Relaxed structures from a DFT study of cyclo[CH(SiI3)CHCHCHCH] adsorbed on Si-terminated NiSi2(111)

They can include metastable forms and reference structures, such as a clean host or a free molecule. Learned potentials proposed many of the starting structures, and made any amorphous part.

A slab (C5H5I3Ni36Si73), relaxed in rev-vdW-DF2 with the first 54 atoms held:
122
Lattice="11.5344 0 0 -5.7672 9.9891 0 0 0 30" pbc="T T F"
Si 0 2.22 6
Si 3.845 2.22 6
Si 7.69 2.22 6
Si -1.922 5.55 6
Si 1.922 5.55 6
Si 5.767 5.55 6
Si -3.845 8.879 6
Si 0 8.879 6
Si 3.845 8.879 6
Ni 1.922 1.11 6.785
Ni 5.767 1.11 6.785
Ni 9.612 1.11 6.785
Ni 0 4.44 6.785
Ni 3.845 4.44 6.785
Ni 7.69 4.44 6.785
Ni -1.922 7.769 6.785
Ni 1.922 7.769 6.785
Ni 5.767 7.769 6.785
Si 0 0 7.57
Si 3.845 0 7.57
Si 7.69 0 7.57
Si -1.922 3.33 7.57
Si 1.922 3.33 7.57
Si 5.767 3.33 7.57
Si -3.845 6.659 7.57
Si 0 6.659 7.57
Si 3.845 6.659 7.57
Si 1.922 1.11 9.139
Si 5.767 1.11 9.139
Si 9.612 1.11 9.139
Si 0 4.44 9.139
Si 3.845 4.44 9.139
Si 7.69 4.44 9.139
Si -1.922 7.769 9.139
Si 1.922 7.769 9.139
Si 5.767 7.769 9.139
Ni 0 0 9.924
Ni 3.845 0 9.924
Ni 7.69 0 9.924
Ni -1.922 3.33 9.924
Ni 1.922 3.33 9.924
Ni 5.767 3.33 9.924
Ni -3.845 6.659 9.924
Ni 0 6.659 9.924
Ni 3.845 6.659 9.924
Si 0 2.22 10.709
Si 3.845 2.22 10.709
Si 7.69 2.22 10.709
Si -1.922 5.55 10.709
Si 1.922 5.55 10.709
Si 5.767 5.55 10.709
Si -3.845 8.879 10.709
Si 0 8.879 10.709
Si 3.845 8.879 10.709
Si -1.891 3.321 12.269
Si 1.953 3.318 12.278
Si 5.802 3.312 12.273
Si -3.803 6.632 12.27
Si 0.038 6.643 12.275
Si 3.877 6.641 12.279
Si -5.732 9.969 12.28
Si -1.884 9.964 12.279
Si 1.955 9.968 12.279
Ni 0.02 2.215 13.049
Ni -3.802 8.835 13.049
Ni 3.885 2.203 13.051
Ni 7.726 2.206 13.054
Ni -1.873 5.534 13.082
Ni 1.956 5.532 13.065
Ni 5.809 5.527 13.055
Ni 0.036 8.855 13.065
Ni 3.882 8.861 13.059
Si 1.954 1.084 13.753
Si 5.804 1.087 13.841
Si 3.882 4.419 13.844
Si 9.646 1.092 13.854
Si 0.049 4.42 13.889
Si 7.736 4.423 13.853
Si 1.961 7.748 13.867
Si 5.806 7.743 13.856
Si -1.876 7.752 13.889
Si 7.751 2.192 15.43
Si 5.831 5.516 15.432
Si 3.901 8.845 15.445
Si 0.045 2.201 15.453
Si 3.885 2.176 15.458
Si -1.829 5.536 15.47
Si 1.984 5.516 15.474
Si -3.781 8.825 15.453
Si 0.06 8.849 15.473
Ni 1.942 1.053 15.979
Ni 5.823 1.081 16.129
Ni 3.905 4.402 16.133
Ni 9.65 1.08 16.165
Ni 0.088 4.404 16.212
Ni 7.782 4.425 16.158
Ni 1.987 7.74 16.175
Ni 5.819 7.716 16.167
Ni -1.851 7.762 16.213
Si 5.853 3.313 16.818
Si -1.845 3.295 16.9
Si -3.779 6.644 16.899
Si 0.064 6.631 16.927
Si 3.901 6.607 16.893
Si -5.692 9.968 16.851
Si 1.961 9.967 16.89
Si 3.841 0.043 16.994
Si 2.015 3.203 16.995
H 4.418 2.487 18.337
C 3.51 0.545 18.926
C 2.283 2.672 18.93
C 3.697 2.07 19.076
C 2.089 0.361 19.323
C 1.411 1.535 19.326
H 0.348 1.648 19.547
H 2.109 3.605 19.492
H -4.113 9.373 19.542
H -1.537 9.917 19.49
I 6.863 1.587 20.545
I 4.824 5.05 20.593
Si 4.602 2.587 20.662
I 3.462 1.886 22.718

A slab (C5H5I3Ni36Si73), relaxed in rev-vdW-DF2 with the first 54 atoms held:
122
Lattice="11.5344 0 0 -5.7672 9.9891 0 0 0 30" pbc="T T F"
Si 0 2.22 6
Si 3.845 2.22 6
Si 7.69 2.22 6
Si -1.922 5.55 6
Si 1.922 5.55 6
Si 5.767 5.55 6
Si -3.845 8.879 6
Si 0 8.879 6
Si 3.845 8.879 6
Ni 1.922 1.11 6.785
Ni 5.767 1.11 6.785
Ni 9.612 1.11 6.785
Ni 0 4.44 6.785
Ni 3.845 4.44 6.785
Ni 7.69 4.44 6.785
Ni -1.922 7.769 6.785
Ni 1.922 7.769 6.785
Ni 5.767 7.769 6.785
Si 0 0 7.57
Si 3.845 0 7.57
Si 7.69 0 7.57
Si -1.922 3.33 7.57
Si 1.922 3.33 7.57
Si 5.767 3.33 7.57
Si -3.845 6.659 7.57
Si 0 6.659 7.57
Si 3.845 6.659 7.57
Si 1.922 1.11 9.139
Si 5.767 1.11 9.139
Si 9.612 1.11 9.139
Si 0 4.44 9.139
Si 3.845 4.44 9.139
Si 7.69 4.44 9.139
Si -1.922 7.769 9.139
Si 1.922 7.769 9.139
Si 5.767 7.769 9.139
Ni 0 0 9.924
Ni 3.845 0 9.924
Ni 7.69 0 9.924
Ni -1.922 3.33 9.924
Ni 1.922 3.33 9.924
Ni 5.767 3.33 9.924
Ni -3.845 6.659 9.924
Ni 0 6.659 9.924
Ni 3.845 6.659 9.924
Si 0 2.22 10.709
Si 3.845 2.22 10.709
Si 7.69 2.22 10.709
Si -1.922 5.55 10.709
Si 1.922 5.55 10.709
Si 5.767 5.55 10.709
Si -3.845 8.879 10.709
Si 0 8.879 10.709
Si 3.845 8.879 10.709
Si -1.888 3.311 12.28
Si 1.958 3.306 12.279
Si 5.798 3.31 12.278
Si 0.029 6.646 12.279
Si 3.874 6.639 12.271
Si -3.813 6.652 12.27
Si -5.725 9.963 12.27
Si -1.889 9.971 12.276
Si 1.953 9.97 12.278
Ni 5.8 5.54 13.046
Ni 3.888 8.854 13.046
Ni 0.043 2.179 13.051
Ni 3.878 2.196 13.063
Ni 7.724 2.201 13.056
Ni -1.901 5.544 13.05
Ni 1.957 5.53 13.066
Ni -3.8 8.863 13.092
Ni 0.031 8.861 13.063
Si 9.652 1.079 13.841
Si 0.025 4.412 13.771
Si 3.886 4.417 13.833
Si 7.719 4.426 13.839
Si 1.961 7.753 13.835
Si 1.966 1.095 13.894
Si 5.801 1.087 13.859
Si -1.874 7.748 13.894
Si 5.809 7.751 13.867
Si 7.738 2.183 15.435
Si 5.826 5.529 15.423
Si 3.911 8.842 15.424
Si 0.062 2.17 15.456
Si 3.906 2.189 15.469
Si -1.878 5.531 15.455
Si 1.965 5.509 15.476
Si -3.758 8.865 15.482
Si 0.061 8.85 15.47
Ni 0.019 4.386 16.011
Ni 9.662 1.052 16.141
Ni 3.912 4.412 16.116
Ni 7.721 4.414 16.139
Ni 1.987 7.743 16.119
Ni 1.993 1.109 16.217
Ni 5.83 1.081 16.168
Ni -1.832 7.733 16.216
Ni 5.847 7.75 16.181
Si -1.89 3.286 16.821
Si 5.81 3.309 16.884
Si -3.768 6.622 16.901
Si 3.895 6.625 16.853
Si 1.98 9.942 16.887
Si -5.706 9.978 16.901
Si -1.858 9.962 16.93
Si 1.954 3.389 16.998
Si 0.121 6.561 16.998
H -0.465 4.108 18.492
C 1.704 3.945 18.926
C 0.474 6.069 18.928
C 0.302 4.551 19.164
C 2.593 5.096 19.263
C 1.915 6.267 19.264
H 1.91 3.028 19.503
H 3.657 4.984 19.473
H -0.219 6.704 19.504
H 2.348 7.245 19.474
I -0.704 1.643 20.823
Si -0.467 4.104 20.828
I -2.717 5.128 20.831
I 0.817 4.841 22.786

A slab (C5H5I3Ni36Si73), relaxed in rev-vdW-DF2 with the first 54 atoms held:
122
Lattice="11.5344 0 0 -5.7672 9.9891 0 0 0 30" pbc="T T F"
Si 0 2.22 6
Si 3.845 2.22 6
Si 7.69 2.22 6
Si -1.922 5.55 6
Si 1.922 5.55 6
Si 5.767 5.55 6
Si -3.845 8.879 6
Si 0 8.879 6
Si 3.845 8.879 6
Ni 1.922 1.11 6.785
Ni 5.767 1.11 6.785
Ni 9.612 1.11 6.785
Ni 0 4.44 6.785
Ni 3.845 4.44 6.785
Ni 7.69 4.44 6.785
Ni -1.922 7.769 6.785
Ni 1.922 7.769 6.785
Ni 5.767 7.769 6.785
Si 0 0 7.57
Si 3.845 0 7.57
Si 7.69 0 7.57
Si -1.922 3.33 7.57
Si 1.922 3.33 7.57
Si 5.767 3.33 7.57
Si -3.845 6.659 7.57
Si 0 6.659 7.57
Si 3.845 6.659 7.57
Si 1.922 1.11 9.139
Si 5.767 1.11 9.139
Si 9.612 1.11 9.139
Si 0 4.44 9.139
Si 3.845 4.44 9.139
Si 7.69 4.44 9.139
Si -1.922 7.769 9.139
Si 1.922 7.769 9.139
Si 5.767 7.769 9.139
Ni 0 0 9.924
Ni 3.845 0 9.924
Ni 7.69 0 9.924
Ni -1.922 3.33 9.924
Ni 1.922 3.33 9.924
Ni 5.767 3.33 9.924
Ni -3.845 6.659 9.924
Ni 0 6.659 9.924
Ni 3.845 6.659 9.924
Si 0 2.22 10.709
Si 3.845 2.22 10.709
Si 7.69 2.22 10.709
Si -1.922 5.55 10.709
Si 1.922 5.55 10.709
Si 5.767 5.55 10.709
Si -3.845 8.879 10.709
Si 0 8.879 10.709
Si 3.845 8.879 10.709
Si -1.889 3.311 12.276
Si 1.953 3.31 12.278
Si 5.809 3.302 12.27
Si -3.809 6.634 12.279
Si 0.03 6.639 12.278
Si 3.878 6.639 12.28
Si -5.738 9.975 12.279
Si -1.894 9.968 12.271
Si 1.953 9.981 12.27
Ni 3.888 2.193 13.046
Ni 0.032 8.869 13.046
Ni 3.866 8.873 13.05
Ni 0.03 2.2 13.063
Ni 7.734 2.203 13.092
Ni -1.89 5.524 13.063
Ni 1.956 5.53 13.056
Ni 5.809 5.508 13.051
Ni -3.811 8.859 13.066
Si 1.961 1.093 13.835
Si 3.884 4.408 13.841
Si -1.882 7.745 13.833
Si 5.792 7.741 13.77
Si 1.951 7.755 13.839
Si 5.808 1.091 13.867
Si 9.659 1.088 13.894
Si 0.033 4.415 13.859
Si 7.733 4.423 13.894
Si 3.91 2.181 15.424
Si 1.97 5.511 15.434
Si 0.057 8.857 15.423
Si 0.06 2.189 15.47
Si 7.775 2.204 15.482
Si -1.862 5.517 15.469
Si 5.828 5.497 15.456
Si -3.804 8.837 15.477
Si 3.888 8.858 15.454
Ni 5.785 7.713 16.01
Ni 1.987 1.082 16.12
Ni 3.894 4.379 16.141
Ni -1.857 7.739 16.117
Ni 1.953 7.742 16.139
Ni 5.846 1.088 16.181
Ni 9.701 1.072 16.215
Ni 0.062 4.409 16.168
Ni 7.759 4.436 16.217
Si 3.876 6.614 16.82
Si -1.86 3.3 16.93
Si 1.979 3.281 16.887
Si 5.827 3.316 16.9
Si 0.042 6.637 16.885
Si -1.873 9.953 16.854
Si 1.998 9.95 16.901
Si -3.816 6.715 16.997
Si -5.648 9.888 16.997
H 5.297 7.436 18.489
C -4.07 7.269 18.927
C -5.297 9.395 18.926
C 6.063 7.878 19.162
C -3.179 8.419 19.265
C -3.856 9.591 19.264
H 11.312 0.041 19.503
H 2.346 0.58 19.472
H 7.668 6.351 19.502
H -2.116 8.306 19.476
I 5.058 4.97 20.825
Si 5.288 7.431 20.824
I 3.036 8.45 20.812
I 6.56 8.181 22.785
